Relaxed structures from a DFT study of these cases:
- an O vacancy near the interface of amorphous HfO2 on amorphous InGaZn4O7
- an O vacancy with added Cl near the interface of amorphous HfO2 on amorphous InGaZn4O7

They can include metastable forms and reference structures, such as a clean host or a free molecule. Learned potentials proposed many of the starting structures, and made any amorphous part.

A periodic cell (ClGa11Hf40In11O156Zn44, charge +1), relaxed in HSE06:
263
Lattice="11 0 0 0 11 0 0 0 26.5684" pbc="T T T"
O 4.386 8.577 0.174
O 10.942 7.082 0.538
O 2.948 6.444 0.652
O 9.72 9.468 0.837
In 1.462 2.474 0.852
O 6.77 8.929 0.925
Zn 0.182 10.744 1.047
Zn 7.342 7.063 1.111
O 6.167 5.511 1.305
Zn 5.901 1.756 1.428
O 1.278 4.436 1.472
Zn 2.857 8.332 1.478
O 1.861 9.928 1.541
O 5.152 10.946 1.508
In 7.99 10.471 1.557
O 10.867 1.545 2.005
Zn 4.428 6.004 1.98
Zn 3.318 0.038 2.194
O 7.832 1.404 2.233
Zn 10.182 7.893 2.179
O 2.623 1.843 2.474
Zn 5.533 9.119 2.522
O 5.392 3.198 2.57
Ga 9.304 2.335 2.744
O 8.889 4.094 2.677
Zn 6.909 4.336 2.7
O 8.439 7.22 2.773
O 4.23 7.777 2.897
Zn 1.482 5.154 3.21
O 3.461 5.389 3.606
O 7.046 9.947 3.571
Zn 0.982 1.827 3.719
In 3.739 3.188 3.733
O 0.12 6.497 3.656
O 10.25 9.159 3.917
O 3.983 10.571 4.041
In 9.046 5.678 4.111
Zn 5.778 0.196 4.435
O 1.728 3.507 4.43
Zn 8.211 8.646 4.394
O 9.953 1.868 4.485
O 7.09 4.873 4.612
Ga 3.594 7.015 4.626
O 2.181 8.353 4.585
Zn 10.129 10.932 4.725
Ga 0.4 7.945 4.776
O 5.026 2.073 5.047
O 1.266 0.302 5.112
Ga 2.719 10.024 5.187
Zn 6.371 3.368 5.507
O 8.283 7.187 5.655
O 5.031 7.383 5.721
Zn 1.049 4.67 5.893
O 10.046 4.952 5.85
Zn 9.567 3.051 6.088
Zn 6.522 6.152 6.065
O 8.903 10.444 6.135
O 2.378 6.089 6.198
O 5.992 10.846 6.423
O 0.093 7.951 6.587
Ga 1.195 1.346 6.665
O 7.77 2.43 6.748
Zn 4.681 1.339 6.795
Zn 5.297 8.963 6.823
O 0.46 2.987 6.926
O 5.375 4.516 6.898
O 3.235 9.5 6.918
Ga 7.673 0.518 6.958
In 9.466 6.573 7.297
O 2.863 1.142 7.422
Zn 3.724 5.347 7.426
Zn 10.174 9.579 7.371
Zn 1.992 7.7 7.555
O 0.158 0.273 7.751
O 7.64 5.558 7.982
In 6.601 3.701 8.444
O 6.257 8.371 8.435
O 5.243 2.07 8.537
Ga 2.639 10.478 8.51
Zn 0.635 3.93 8.706
O 10.688 5.627 8.719
O 3.498 6.91 8.728
O 7.689 0.291 8.768
O 9.374 8.423 8.763
O 2.597 4.19 8.891
O 1.475 9.087 8.954
Zn 3.308 2.399 9.201
Ga 0.237 0.961 9.467
Zn 5.755 0.543 9.594
In 6.745 6.543 9.58
Zn 4.548 8.353 9.632
O 4.181 10.288 9.642
O 2.04 0.82 9.843
O 10.678 2.64 9.797
In 7.712 9.41 9.836
O 5.369 4.986 10.059
In 10.875 8.996 10.313
O 7.371 3.188 10.447
In 3.322 5.59 10.374
Ga 10.21 5.989 10.423
Zn 8.265 1.41 10.495
O 10.098 10.973 10.453
O 8.405 6.194 10.863
O 6.297 8.102 10.934
O 6.903 0.078 11.114
O 3.994 2.205 11.066
O 0.483 7.155 11.122
Zn 5.545 3.389 11.337
In 3.326 0.093 11.535
O 3.761 7.41 11.501
O 9.001 8.953 11.495
Zn 10.704 2.694 11.743
Zn 8.396 4.4 11.69
O 10.426 4.628 11.695
O 1.558 9.98 12.02
O 2.413 4.815 12.109
Zn 2.105 8.153 12.11
O 9.08 1.662 12.39
Zn 2.687 2.78 12.435
Zn 9.414 10.669 12.362
Ga 5.21 8.098 12.484
Zn 8.175 7.58 12.575
O 4.736 9.869 12.628
Zn 0.668 5.765 12.752
O 0.963 1.969 12.98
Zn 6.439 10.885 12.978
O 5.058 3.957 13.188
O 6.378 7.004 13.437
O 3.675 1.01 13.453
O 8.135 4.265 13.614
O 1.535 7.316 13.743
Zn 3.392 4.973 13.807
O 9.502 6.751 13.764
Zn 0.986 10.733 13.772
O 6.627 1.707 13.866
Ga 8.348 2.436 13.94
Zn 6.379 5.089 13.907
O 7.27 9.437 14.03
O 10.086 9.984 14.05
Zn 10.749 8.125 14.322
O 2.839 3.172 14.49
Hf 4.782 2.25 14.644
Zn 4.001 10.341 14.583
O 4.429 8.293 14.713
Hf 0.922 2.512 14.985
Cl 0.267 4.926 14.973
O 2.189 9.716 15.036
O 9.765 2.264 15.167
O 3.158 5.758 15.529
Hf 8.895 5.796 15.489
Hf 2.578 7.713 15.526
Hf 6.231 7.832 15.535
O 0.918 0.717 15.585
Hf 8.499 9.949 15.574
O 6.849 5.854 15.704
O 4.844 0.677 15.948
O 8.556 7.835 15.986
O 5.003 3.697 16.104
O 0.607 7.864 16.164
O 7.793 0.721 16.294
O 8.221 3.989 16.335
O 6.662 9.466 16.639
O 10.105 9.835 16.748
O 1.726 3.141 16.819
Hf 1.228 10.237 16.947
Hf 8.921 2.232 17.123
Hf 3.256 4.448 17.103
O 5.132 7.097 17.076
O 9.771 5.968 17.344
O 2.736 8.756 17.349
Hf 6.035 0.152 17.538
Hf 6.539 4.541 17.458
Hf 10.228 7.9 17.642
O 1.975 0.639 18.085
O 10.217 0.997 18.219
O 10.286 3.486 18.17
O 7.266 2.767 18.255
O 2.816 6.076 18.274
O 4.789 4.25 18.512
Hf 4.083 7.815 18.522
Hf 0.915 2.224 18.562
O 0.293 9.407 18.75
O 4.874 9.831 18.705
O 7.53 5.695 18.777
O 7.572 0.234 18.906
O 8.711 8.584 18.857
O 5.145 1.471 19.157
O 2.304 3.709 19.227
Hf 9.423 5.01 19.243
O 0.374 6.942 19.38
Hf 9.409 10.53 19.494
O 5.618 7.404 19.883
Hf 4.185 3.168 20.119
Hf 1.816 5.57 20.096
Hf 7.212 1.891 20.268
Hf 7.636 7.689 20.296
O 8.602 3.537 20.398
O 2.886 7.518 20.44
Hf 1.087 8.705 20.441
Hf 4.386 10.891 20.37
O 2.444 10.225 20.469
O 0.639 1.941 20.565
O 10.913 4.662 20.715
O 8.996 1.035 20.795
O 8.962 6.368 20.899
O 3.358 1.549 21.113
O 5.917 3.341 21.088
O 10.918 10.302 21.073
O 3.553 4.931 21.168
O 8.419 9.437 21.209
O 6.156 0.437 21.336
Hf 9.992 2.632 21.596
Hf 4.729 7.368 21.72
Hf 1.614 0.605 21.814
O 4.689 9.431 21.814
O 10.928 7.95 22.096
O 6.706 8.001 22.191
O 1.417 5.962 22.265
Hf 10.21 5.848 22.447
O 5.761 5.845 22.64
O 7.87 2.458 22.662
Hf 9.823 9.809 22.803
Hf 6.476 10.064 22.769
O 10.871 1.113 22.936
Hf 6.577 4.019 22.944
O 1.748 9.641 22.941
O 1.786 3.302 23.022
O 10.306 3.895 23.174
Hf 3.011 4.716 23.155
O 3.525 7.209 23.341
O 8.278 5.46 23.402
Hf 1.486 7.67 23.523
O 8.241 10.842 23.517
O 4.647 3.462 23.615
O 2.362 0.973 23.742
O 8.799 8.251 23.806
Hf 7.103 7.041 24.102
O 5.719 0.536 24.175
Hf 0.579 2.433 24.474
O 10.918 6.653 24.479
O 5.953 8.821 24.508
O 10.846 9.55 24.64
Hf 7.771 1.466 24.653
Hf 4.063 1.866 24.84
O 7.21 3.544 24.936
Zn 9.168 4.088 24.885
O 2.43 5.677 24.866
Hf 1.862 10.404 24.954
O 9.559 2.043 25.076
O 5.577 6.073 25.243
O 2.178 8.401 25.29
Hf 3.908 7.147 25.485
O 2.423 2.843 25.619
Hf 9.834 8.065 25.642
O 0.008 4.047 25.73
O 3.672 10.992 25.72
O 8.18 6.957 25.904
O 0.83 0.82 26.017
Hf 5.541 10.131 26.094
Zn 5.925 4.366 26.248
O 7.287 0.305 26.272
O 5.17 2.54 26.329
Hf 1.085 5.602 26.42

A periodic cell (Ga11Hf40In11O157Zn44), relaxed in r2SCAN:
263
Lattice="11 0 0 0 11 0 0 0 26.5684" pbc="T T T"
O 4.407 8.58 0.168
O 10.956 7.085 0.547
O 2.967 6.447 0.66
In 1.45 2.488 0.841
O 9.732 9.468 0.838
O 6.785 8.934 0.923
Zn 0.178 10.75 1.043
Zn 7.351 7.071 1.117
O 6.182 5.514 1.308
Zn 5.898 1.762 1.441
O 1.288 4.453 1.484
Zn 2.873 8.335 1.477
O 1.878 9.936 1.485
O 5.17 10.948 1.509
In 8.002 10.48 1.579
O 10.85 1.544 2.012
Zn 4.439 5.992 1.985
Zn 3.33 0.041 2.163
Zn 10.172 7.899 2.179
O 7.81 1.424 2.261
O 2.616 1.838 2.472
Zn 5.543 9.113 2.517
O 5.379 3.219 2.564
O 8.886 4.109 2.69
Zn 6.909 4.338 2.711
Ga 9.295 2.345 2.769
O 8.427 7.245 2.78
O 4.242 7.776 2.895
Zn 1.465 5.165 3.228
O 3.449 5.396 3.608
O 7.041 9.956 3.579
Zn 0.977 1.823 3.713
In 3.725 3.194 3.742
O 0.109 6.507 3.652
O 10.248 9.174 3.909
O 3.977 10.58 4.02
In 9.025 5.708 4.131
Zn 5.773 0.209 4.418
O 1.704 3.509 4.44
O 9.948 1.874 4.509
Zn 8.205 8.709 4.479
O 7.066 4.886 4.627
Ga 3.59 7.018 4.633
O 2.18 8.361 4.561
Zn 10.131 10.939 4.732
Ga 0.397 7.957 4.772
O 5.023 2.061 5.043
O 1.254 0.301 5.103
Ga 2.722 10.032 5.178
Zn 6.357 3.368 5.504
O 8.264 7.205 5.674
O 5.026 7.384 5.73
Zn 1.035 4.691 5.908
O 10.032 4.968 5.871
Zn 9.548 3.069 6.109
Zn 6.508 6.153 6.107
O 8.864 10.393 6.1
O 2.369 6.103 6.207
O 5.973 10.84 6.411
O 0.087 7.957 6.583
Ga 1.167 1.367 6.65
O 7.755 2.425 6.734
Zn 4.663 1.328 6.791
Zn 5.289 8.967 6.826
Ga 7.662 0.506 6.945
O 0.448 3.016 6.931
O 5.329 4.504 6.89
O 3.244 9.501 6.906
In 9.447 6.596 7.337
O 2.836 1.145 7.408
Zn 10.182 9.589 7.375
Zn 3.695 5.342 7.462
Zn 1.97 7.703 7.56
O 0.051 0.341 7.707
O 7.596 5.561 7.971
O 6.246 8.363 8.424
O 5.198 2.055 8.532
In 6.557 3.694 8.453
Ga 2.636 10.487 8.497
Zn 0.61 3.939 8.719
O 9.355 8.435 8.748
O 7.663 0.301 8.758
O 10.667 5.627 8.753
O 3.453 6.921 8.757
O 2.57 4.194 8.887
O 1.409 9.138 8.873
Zn 3.271 2.405 9.216
Ga 0.19 0.977 9.444
Zn 5.719 0.558 9.619
In 6.72 6.529 9.611
O 4.153 10.276 9.646
Zn 4.534 8.341 9.651
O 1.996 0.822 9.829
O 10.636 2.656 9.805
In 7.685 9.405 9.83
O 5.319 4.973 10.06
In 10.873 9.014 10.327
O 7.336 3.172 10.449
In 3.243 5.594 10.425
O 10.047 10.98 10.43
Zn 8.247 1.398 10.489
Ga 10.248 5.983 10.49
O 8.402 6.183 10.882
O 6.22 8.106 10.934
O 6.869 0.066 11.109
O 3.971 2.188 11.064
O 0.506 7.184 11.086
Zn 5.51 3.394 11.358
In 3.278 0.065 11.546
O 8.971 8.943 11.505
O 3.709 7.387 11.582
Zn 8.376 4.364 11.684
O 10.402 4.604 11.73
Zn 10.687 2.676 11.758
O 1.504 9.947 12.026
O 2.338 4.758 12.131
Zn 2 8.077 12.157
O 9.049 1.637 12.381
Zn 9.391 10.662 12.359
Zn 2.648 2.759 12.453
Ga 5.177 8.078 12.536
Zn 8.188 7.539 12.582
O 4.715 9.867 12.656
O 0.919 1.958 13.024
Zn 6.426 10.868 12.979
Zn 0.413 5.603 13.125
O 5.036 3.978 13.194
O 6.405 6.977 13.423
O 3.62 1.032 13.451
O 8.138 4.209 13.608
O 9.588 6.71 13.713
O 6.568 1.692 13.835
Zn 3.341 5.008 13.78
O 1.457 7.212 13.788
Zn 0.969 10.912 13.778
Ga 8.314 2.377 13.959
Zn 6.393 5.056 13.95
O 7.277 9.419 14.01
O 10.095 10.023 14.044
Zn 10.715 8.178 14.324
O 2.8 3.22 14.523
Hf 4.74 2.266 14.642
Zn 4.013 10.342 14.583
O 4.479 8.267 14.744
O 10.893 4.566 14.773
Hf 0.814 2.743 15.01
O 2.174 9.76 14.973
O 9.669 2.106 15.209
Hf 9.171 5.537 15.4
O 3.14 5.79 15.517
Hf 2.57 7.747 15.479
Hf 6.337 7.771 15.529
Hf 8.502 9.986 15.547
O 0.933 0.857 15.627
O 7.029 5.838 15.658
O 4.81 0.676 15.95
O 8.656 7.884 15.947
O 5.042 3.736 16.074
O 0.624 7.953 16.159
O 7.688 0.725 16.276
O 8.247 3.926 16.343
O 6.671 9.427 16.644
O 10.092 9.921 16.738
O 1.68 3.277 16.839
Hf 1.22 10.301 16.884
Hf 3.292 4.48 17.068
O 5.272 6.944 17.107
Hf 8.872 2.162 17.177
O 9.87 5.937 17.281
O 2.812 8.755 17.296
Hf 6.585 4.651 17.433
Hf 6.02 0.129 17.515
Hf 10.172 7.921 17.549
O 2.021 0.645 18.085
O 10.268 0.985 18.23
O 10.271 3.46 18.197
O 7.276 2.862 18.308
O 2.843 6.078 18.268
Hf 0.946 2.23 18.539
O 4.832 4.27 18.495
Hf 4.13 7.771 18.471
O 0.304 9.384 18.701
O 4.907 9.796 18.715
O 7.629 0.317 18.84
O 7.624 5.781 18.778
O 8.72 8.605 18.857
O 5.153 1.465 19.132
Hf 9.509 5.041 19.23
O 2.334 3.701 19.254
O 0.358 6.883 19.381
Hf 9.436 10.538 19.478
O 5.637 7.367 19.869
Hf 4.22 3.166 20.085
Hf 1.845 5.563 20.099
Hf 7.246 1.93 20.262
Hf 7.657 7.658 20.273
O 8.628 3.592 20.436
O 2.903 7.522 20.411
Hf 1.095 8.688 20.384
Hf 4.404 10.88 20.361
O 2.458 10.214 20.466
O 0.678 1.935 20.551
O 10.956 4.637 20.735
O 9.029 1.06 20.778
O 8.998 6.379 20.929
O 10.937 10.293 21.048
O 3.393 1.545 21.121
O 5.932 3.347 21.094
O 3.604 4.959 21.168
O 8.406 9.46 21.219
O 6.195 0.432 21.304
Hf 10.04 2.654 21.572
Hf 4.745 7.346 21.7
Hf 1.646 0.603 21.807
O 4.721 9.418 21.8
O 10.962 7.956 22.085
O 6.729 7.977 22.174
O 1.451 5.961 22.27
Hf 10.236 5.85 22.463
O 7.887 2.448 22.668
O 5.782 5.836 22.651
Hf 6.538 10.047 22.717
Hf 9.86 9.814 22.792
O 10.891 1.104 22.926
O 1.815 3.295 22.993
Hf 6.606 4.011 22.951
O 1.772 9.657 22.965
Hf 3.045 4.707 23.148
O 10.34 3.886 23.188
O 3.558 7.228 23.343
O 8.308 5.444 23.424
Hf 1.521 7.681 23.508
O 8.277 10.835 23.524
O 4.678 3.453 23.621
O 2.373 0.979 23.757
O 8.835 8.229 23.785
Hf 7.124 7.036 24.094
O 5.745 0.534 24.166
Hf 0.604 2.429 24.456
O 10.952 6.654 24.484
O 5.998 8.822 24.498
Hf 7.794 1.459 24.65
O 10.849 9.572 24.652
Hf 4.088 1.861 24.836
Zn 9.191 4.079 24.895
O 2.467 5.661 24.867
O 7.231 3.54 24.956
Hf 1.877 10.401 24.979
O 9.586 2.035 25.076
O 5.602 6.068 25.251
O 2.181 8.388 25.301
Hf 3.932 7.142 25.485
O 2.445 2.851 25.609
Hf 9.854 8.067 25.638
O 0.033 4.042 25.742
O 3.696 10.988 25.728
O 8.191 6.97 25.91
O 0.839 0.829 26.027
Hf 5.572 10.131 26.071
O 7.31 0.309 26.28
O 5.181 2.541 26.341
Zn 5.945 4.361 26.258
Hf 1.107 5.613 26.417
